Relaxed structures from a DFT study of an O vacancy near the interface of Al2O3 on cation-terminated In0.5Ga0.5As(001)

They can include metastable forms and reference structures, such as a clean host or a free molecule. Learned potentials proposed many of the starting structures, and made any amorphous part.

A periodic cell (Al58As48Ga28H2In28O97, charge +2), relaxed in HSE06:
261
Lattice="11.849 0 0 0 11.7451 0 0.4268 0.5867 31.418" pbc="T T T"
In 0.429 0.066 0.04
Ga 9.053 3.043 0.144
In 6.492 5.469 0.094
O 7.412 10.371 0.156
Ga 2.67 3.207 0.308
In 5.961 0.105 0.369
In 0.134 5.877 0.356
Ga 8.753 9.229 0.702
Ga 2.948 9.189 0.831
As 7.598 1.706 1.637
As 4.377 4.63 1.566
As 10.226 4.573 1.725
As 7.571 7.327 1.719
As 10.466 10.612 1.719
As 1.609 1.599 1.83
As 1.647 7.424 1.817
As 4.417 10.62 2.04
In 5.933 3.161 3.128
Ga 8.995 0.229 3.168
In 11.859 3.106 3.224
Ga 3.145 6.034 3.237
In 6.033 8.902 3.232
In 11.871 9.02 3.239
Ga 8.914 6.025 3.294
Ga 2.97 0.289 3.419
As 1.69 4.574 4.63
As 7.633 10.458 4.612
As 4.441 1.724 4.736
As 10.274 1.682 4.709
As 7.53 4.556 4.691
As 4.392 7.543 4.721
As 10.322 7.507 4.69
As 1.626 10.454 4.738
In 6.035 0.171 6.135
In 0.115 6.055 6.143
Ga 8.964 9.015 6.145
In 11.886 0.212 6.185
Ga 8.92 3.133 6.184
Ga 3.038 3.166 6.179
In 6 6.073 6.187
Ga 3.02 9.02 6.195
As 1.66 1.691 7.616
As 7.579 1.659 7.642
As 4.394 4.622 7.641
As 10.328 4.607 7.599
As 1.66 7.548 7.635
As 7.591 7.571 7.618
As 4.411 10.489 7.615
As 10.306 10.476 7.63
Ga 3.039 0.225 9.079
Ga 8.959 0.205 9.11
In 5.996 3.155 9.109
In 11.913 3.152 9.106
Ga 3.038 6.093 9.1
Ga 8.979 6.098 9.068
In 5.989 9.027 9.111
In 11.905 9.02 9.104
As 7.606 4.653 10.54
As 1.649 10.514 10.536
As 4.396 1.692 10.557
As 10.334 1.672 10.573
As 1.646 4.659 10.552
As 4.413 7.533 10.57
As 10.333 7.535 10.57
As 7.589 10.492 10.57
In 6.038 0.27 12.028
Ga 3.022 3.193 11.986
Ga 8.98 3.195 12.004
Ga 3 9.013 11.966
Ga 8.951 9.001 12.019
In 6.044 6.109 12.069
In 11.937 6.11 12.085
In 11.933 11.965 12.07
As 4.389 10.482 13.357
As 1.646 1.791 13.477
As 7.614 1.785 13.484
As 4.408 4.625 13.472
As 10.352 4.615 13.534
As 1.657 7.623 13.543
As 10.306 10.457 13.483
As 7.64 7.561 13.571
Ga 3.07 11.998 14.75
Ga 3.057 6.104 14.917
In 5.985 9.122 14.888
Ga 8.987 12.014 14.877
In 5.964 3.178 14.997
In 11.928 3.202 15.085
Ga 9.015 6.045 15.051
In 11.806 8.986 15.051
As 1.595 10.695 16.21
As 4.497 1.468 16.334
As 7.456 10.748 16.302
As 4.497 7.552 16.37
As 10.361 1.582 16.476
As 7.631 4.537 16.514
As 1.764 4.696 16.469
As 10.383 7.429 16.663
Ga 2.902 9.051 17.401
Ga 8.761 9.101 17.493
Ga 3.074 2.916 17.629
In 6.423 6.449 17.779
In 0.424 0.518 17.988
Ga 8.869 2.827 17.983
O 1.537 7.999 18.161
In 6.095 0.402 18.258
In 0.493 6.195 18.257
O 7.381 8.159 18.393
O 1.624 2.14 18.596
O 7.84 1.514 18.927
O 4.335 3.352 18.954
H 9.647 3.703 19.009
O 2.836 10.031 19.079
O 8.765 10.159 19.119
O 3.405 6.05 19.508
O 4.371 0.727 19.61
Al 1.374 8.998 19.58
Al 7.23 9.311 19.74
O 5.745 10.27 19.673
O 0.744 4.663 19.757
Al 4.601 4.86 19.782
O 6.096 5.844 19.786
O 11.534 9.372 19.842
O 11.656 11.797 19.918
Al 1.175 2.996 20.066
Al 10.211 10.655 20.106
Al 4.06 10.812 20.127
O 11.821 7.002 20.483
Al 4.395 2.282 20.566
Al 8.046 1.518 20.736
O 11.499 2.537 20.84
O 6.304 2.247 20.914
O 2.306 8.359 20.946
Al 3.134 6.852 20.975
O 9.604 0.524 21.111
O 2.617 2.977 21.1
Al 0.503 5.558 21.235
O 7.229 8.236 21.198
Al 6.234 6.738 21.335
Al 11.047 8.376 21.336
O 4.785 4.066 21.379
O 9.633 9.568 21.413
O 8.603 3.14 21.498
Al 11.455 0.858 21.576
O 3.214 10.68 21.792
Al 10.331 3.329 21.943
Al 6.748 3.736 21.896
O 7.39 11.995 21.941
O 2.167 5.713 21.996
O 4.591 6.981 21.975
O 4.333 1.264 22.179
O 11.014 4.953 22.242
O 1.255 0.971 22.386
Al 3.105 4.126 22.431
O 6.982 5.486 22.356
Al 2.194 9.302 22.447
O 9.935 7.434 22.506
Al 8.53 8.59 22.474
O 0.38 9.091 22.516
Al 6.021 1.171 22.578
Al 2.893 0.434 22.796
Al 9.018 11.554 22.795
O 10.896 11.496 23.022
O 11.022 2.412 23.294
O 6.573 2.764 23.363
Al 10.349 6.061 23.493
O 1.637 3.806 23.634
O 2.91 8.147 23.624
O 4.182 4.826 23.687
Al 3.837 6.617 23.731
O 8.576 10.01 23.651
Al 1.034 2.124 23.773
Al 11.848 10.272 23.781
O 7.639 7.733 23.863
O 8.879 1.192 23.995
Al 7.384 6.009 24.021
O 1.819 10.379 24.058
O 2.802 1.36 24.344
O 9.019 5.215 24.274
O 6.191 0.523 24.353
O 11.778 6.404 24.51
Al 7.368 1.827 24.59
Al 1.222 5.15 24.755
O 5.262 6.841 24.755
Al 10.339 1.758 24.918
Al 2.426 9.033 25.071
Al 8.254 8.99 25.058
Al 5.053 4.827 25.243
O 11.067 9.593 25.214
O 12.11 1.557 25.258
O 6.841 4.883 25.276
O 2.67 5.975 25.294
O 6.398 9.604 25.513
O 9.509 7.598 25.618
Al 8.547 4.175 25.746
Al 11.466 7.833 25.74
O 10.24 3.411 25.838
Al 6.039 11.317 25.807
Al 3.677 1.612 25.854
Al 5.402 8.192 25.87
O 4.604 3.188 25.972
O 7.831 2.543 26.092
O 1.308 8.37 26.227
O 3.771 8.86 26.18
O 9.793 0.544 26.327
O 1.023 4.423 26.374
O 4.574 11.961 26.527
O 8.688 9.759 26.674
Al 10.394 10.571 26.65
Al 0.757 1.161 26.858
Al 2.633 5.221 27.037
O 4.559 5.511 26.97
O 12.157 11.263 27.02
O 2.405 1.63 27.126
Al 11.422 3.736 27.132
Al 9.455 6.651 27.083
O 6.611 7.535 27.088
O 11.202 6.718 27.19
O 6.913 12.043 27.196
O 8.793 5.06 27.326
Al 8.443 1.222 27.381
Al 2.703 8.227 27.602
Al 4.856 3.799 27.718
Al 7.75 8.745 27.789
O 11.56 2.145 27.931
O 2.018 6.588 28.074
O 10.98 9.446 28.114
O 3.109 3.94 28.228
Al 5.649 6.388 28.171
Al 5.404 0.601 28.312
O 6.329 4.652 28.432
O 4.361 7.849 28.381
O 4.911 2.263 28.493
Al 12.205 6.302 28.545
O 8.941 7.607 28.46
O 8.84 2.592 28.555
Al 0.458 10.5 28.563
Al 8.037 4.162 28.743
O 11.748 4.599 28.74
O 2.051 9.632 28.658
Al 3.078 2.09 28.76
O 9.126 11.925 28.871
O 6.852 9.574 29.035
O 3.738 12.012 29.102
Al 10.45 1.39 29.204
Al 10.27 8.405 29.331
Al 5.432 8.589 29.589
Al 3.124 10.56 29.74
O 11.747 11.798 29.664
O 6.152 6.995 29.836
Al 7.926 10.931 29.794
O 6.464 12.077 29.751
O 1.726 2.184 29.929
O 11.559 7.267 29.9
Al 0.567 3.499 29.993
O 9.384 9.492 30.314
O 8.312 4.666 30.456
O 10.85 2.651 30.559
O 4.33 9.514 30.558
H 4.085 3.209 30.664
O 1.473 4.665 31.035
O 2.185 10.79 31.201

A periodic cell (Al58As48Ga28H2In28O97), relaxed in HSE06:
261
Lattice="11.849 0 0 0 11.7451 0 0.4268 0.5867 31.418" pbc="T T T"
In 0.456 0.06 0.035
Ga 9.159 3.039 0.09
In 6.56 5.11 0.052
O 7.479 10.416 0.148
In 6.004 0.122 0.343
In 0.118 5.856 0.409
Ga 2.704 3.346 0.489
Ga 2.958 9.13 0.812
Ga 8.725 9.201 0.781
As 7.558 1.817 1.602
As 4.159 4.961 1.671
As 7.388 7.398 1.71
As 10.42 10.684 1.716
As 1.558 1.632 1.849
As 10.171 4.602 1.761
As 1.536 7.491 1.874
As 4.397 10.64 1.993
In 5.804 3.36 2.98
Ga 8.898 0.291 3.136
In 11.797 3.139 3.244
Ga 8.785 6.142 3.248
In 11.793 9.114 3.248
In 6.006 8.965 3.269
Ga 2.942 0.319 3.388
Ga 2.902 6.059 3.391
As 10.193 1.717 4.718
As 4.401 1.821 4.674
As 7.453 4.611 4.66
As 4.291 7.619 4.743
As 10.239 7.576 4.691
As 7.56 10.55 4.666
As 1.511 4.601 4.786
As 1.592 10.507 4.752
In 5.953 0.28 6.12
In 5.92 6.129 6.148
Ga 8.893 9.077 6.144
In 11.829 0.262 6.165
Ga 2.981 3.19 6.18
Ga 8.834 3.189 6.157
In 11.813 6.134 6.207
Ga 2.97 9.075 6.219
As 1.604 1.721 7.636
As 4.341 4.666 7.644
As 10.214 4.65 7.642
As 7.523 7.607 7.622
As 10.257 10.524 7.641
As 4.356 10.568 7.63
As 7.515 1.72 7.66
As 1.592 7.6 7.659
Ga 2.981 0.268 9.095
Ga 8.906 0.254 9.099
In 5.941 3.214 9.113
In 11.853 3.201 9.088
Ga 2.979 6.133 9.089
Ga 8.886 6.143 9.091
In 5.934 9.081 9.09
In 11.849 9.072 9.114
As 4.35 1.737 10.571
As 10.287 1.715 10.579
As 1.595 4.694 10.556
As 7.544 4.691 10.583
As 4.364 7.578 10.566
As 10.277 7.576 10.581
As 1.601 10.55 10.564
As 7.545 10.528 10.572
In 5.997 0.307 12.021
Ga 2.974 3.23 11.984
Ga 8.941 3.228 12.01
Ga 2.958 9.043 11.97
Ga 8.905 9.041 12.02
In 11.883 0.261 12.07
In 11.888 6.146 12.078
In 5.984 6.16 12.075
As 4.357 10.511 13.363
As 1.61 1.819 13.483
As 7.585 1.806 13.494
As 10.321 4.642 13.547
As 4.365 4.657 13.479
As 10.266 10.489 13.494
As 1.621 7.643 13.551
As 7.604 7.591 13.579
Ga 3.038 0.282 14.748
Ga 8.961 0.301 14.893
Ga 3.021 6.124 14.925
In 5.957 9.154 14.888
In 5.933 3.208 14.984
In 11.773 9.011 15.044
In 11.906 3.229 15.09
Ga 8.977 6.069 15.051
As 1.567 10.714 16.209
As 4.488 1.483 16.325
As 7.443 10.758 16.317
As 4.482 7.568 16.366
As 10.352 1.605 16.494
As 7.599 4.553 16.518
As 1.751 4.704 16.486
As 10.36 7.442 16.66
Ga 2.884 9.063 17.378
Ga 8.75 9.108 17.503
Ga 3.08 2.923 17.636
In 6.394 6.463 17.791
In 0.416 0.526 18.007
Ga 8.855 2.853 17.985
O 1.525 7.996 18.134
In 6.094 0.414 18.248
In 0.46 6.2 18.255
O 7.372 8.163 18.402
O 1.65 2.124 18.607
O 7.848 1.516 18.919
O 4.35 3.341 18.965
H 9.618 3.745 19.009
O 2.826 10.029 19.062
O 8.768 10.151 19.137
O 3.469 6.056 19.526
O 4.375 0.714 19.592
Al 1.37 8.986 19.556
O 0.788 4.647 19.737
O 5.74 10.247 19.681
Al 4.637 4.842 19.799
O 6.131 5.827 19.8
Al 7.231 9.305 19.758
O 11.522 9.343 19.824
O 11.684 11.767 19.937
Al 1.208 2.984 20.076
Al 10.221 10.646 20.12
Al 4.062 10.797 20.11
O 11.811 6.968 20.449
Al 4.407 2.256 20.577
Al 8.061 1.489 20.729
O 11.512 2.522 20.801
O 6.317 2.213 20.909
O 2.307 8.327 20.908
Al 3.179 6.845 20.998
O 9.616 0.504 21.096
O 2.65 2.975 21.115
Al 0.542 5.539 21.211
O 7.257 8.217 21.203
Al 11.044 8.342 21.313
O 4.821 4.044 21.397
Al 6.267 6.719 21.353
O 9.643 9.557 21.434
O 8.622 3.11 21.492
Al 11.467 0.862 21.594
O 3.222 10.642 21.761
Al 10.354 3.309 21.923
Al 6.764 3.693 21.905
O 7.402 11.94 21.907
O 2.19 5.691 21.971
O 4.634 7 22.006
O 4.353 1.199 22.163
O 11.06 4.923 22.214
O 7.018 5.445 22.347
O 1.289 0.959 22.361
Al 2.185 9.276 22.398
Al 3.148 4.141 22.451
O 9.956 7.394 22.492
Al 8.548 8.556 22.493
O 0.378 9.053 22.481
Al 6.04 1.109 22.573
Al 9.022 11.495 22.783
Al 2.905 12.124 22.798
O 10.899 11.462 23.001
O 11.067 2.351 23.238
O 6.589 2.699 23.357
Al 10.415 6.026 23.479
O 1.695 3.791 23.647
O 2.86 8.108 23.581
O 4.235 4.879 23.693
O 8.556 9.963 23.675
Al 11.838 10.233 23.747
Al 1.096 2.102 23.759
Al 3.902 6.67 23.799
O 7.653 7.671 23.848
O 8.907 1.156 23.95
Al 7.49 5.945 23.995
O 1.81 10.395 23.969
O 9.092 5.126 24.203
O 2.849 1.343 24.324
O 6.238 12.183 24.328
O 11.846 6.356 24.487
Al 7.397 1.762 24.582
Al 1.298 5.123 24.794
Al 10.389 1.683 24.88
O 5.209 6.887 24.942
Al 2.382 9.056 24.994
Al 8.192 8.921 25.088
O 12.163 1.471 25.207
O 6.896 4.867 25.247
O 11.1 9.539 25.182
Al 5.095 4.884 25.28
O 2.744 5.941 25.363
O 9.566 7.509 25.587
O 6.396 9.518 25.635
Al 8.638 4.104 25.687
Al 11.49 7.777 25.718
Al 3.725 1.612 25.841
O 10.332 3.338 25.78
Al 6.053 11.249 25.801
O 4.651 3.192 25.959
O 7.9 2.492 26.056
O 3.703 9.036 26.059
Al 5.303 8.188 26.194
O 1.315 8.339 26.166
O 9.841 12.193 26.249
O 1.093 4.381 26.386
O 4.622 11.968 26.501
Al 10.439 10.494 26.64
O 8.748 9.676 26.666
Al 0.812 1.101 26.821
O 12.199 11.204 26.997
O 2.45 1.601 27.1
Al 11.486 3.686 27.127
Al 2.713 5.205 27.095
O 4.698 5.468 27.064
Al 9.538 6.605 27.088
O 6.826 7.409 27.078
O 8.94 4.983 27.232
O 11.289 6.678 27.182
O 6.959 11.988 27.156
Al 8.523 1.086 27.339
Al 2.707 8.295 27.496
Al 4.946 3.731 27.722
Al 7.853 8.676 27.825
O 11.627 2.082 27.881
O 4.532 8.101 28.012
Al 6.009 6.172 28.117
O 2.111 6.622 28.073
O 11.014 9.401 28.125
O 3.188 3.899 28.229
Al 5.453 0.548 28.301
O 6.558 4.454 28.344
O 9.022 2.434 28.445
O 4.951 2.205 28.504
O 9.047 7.542 28.483
Al 8.288 4.019 28.642
Al 0.439 6.277 28.558
O 2.066 9.608 28.626
Al 0.483 10.47 28.561
Al 3.122 2.043 28.749
O 11.859 4.555 28.724
O 9.196 11.804 28.816
O 6.931 9.488 29.057
O 3.79 11.941 29.066
Al 10.509 1.34 29.169
Al 10.333 8.369 29.386
Al 5.46 8.494 29.496
O 11.794 11.763 29.648
O 6.051 6.864 29.732
Al 3.162 10.499 29.716
O 6.523 12.021 29.718
Al 7.989 10.87 29.805
O 1.792 2.147 29.912
O 11.641 7.244 29.906
Al 0.645 3.471 30.019
O 8.861 4.599 30.15
O 9.436 9.44 30.377
O 4.31 9.365 30.493
O 10.965 2.557 30.557
H 4.094 3.283 30.843
O 1.476 4.671 31.065
O 2.223 10.769 31.169
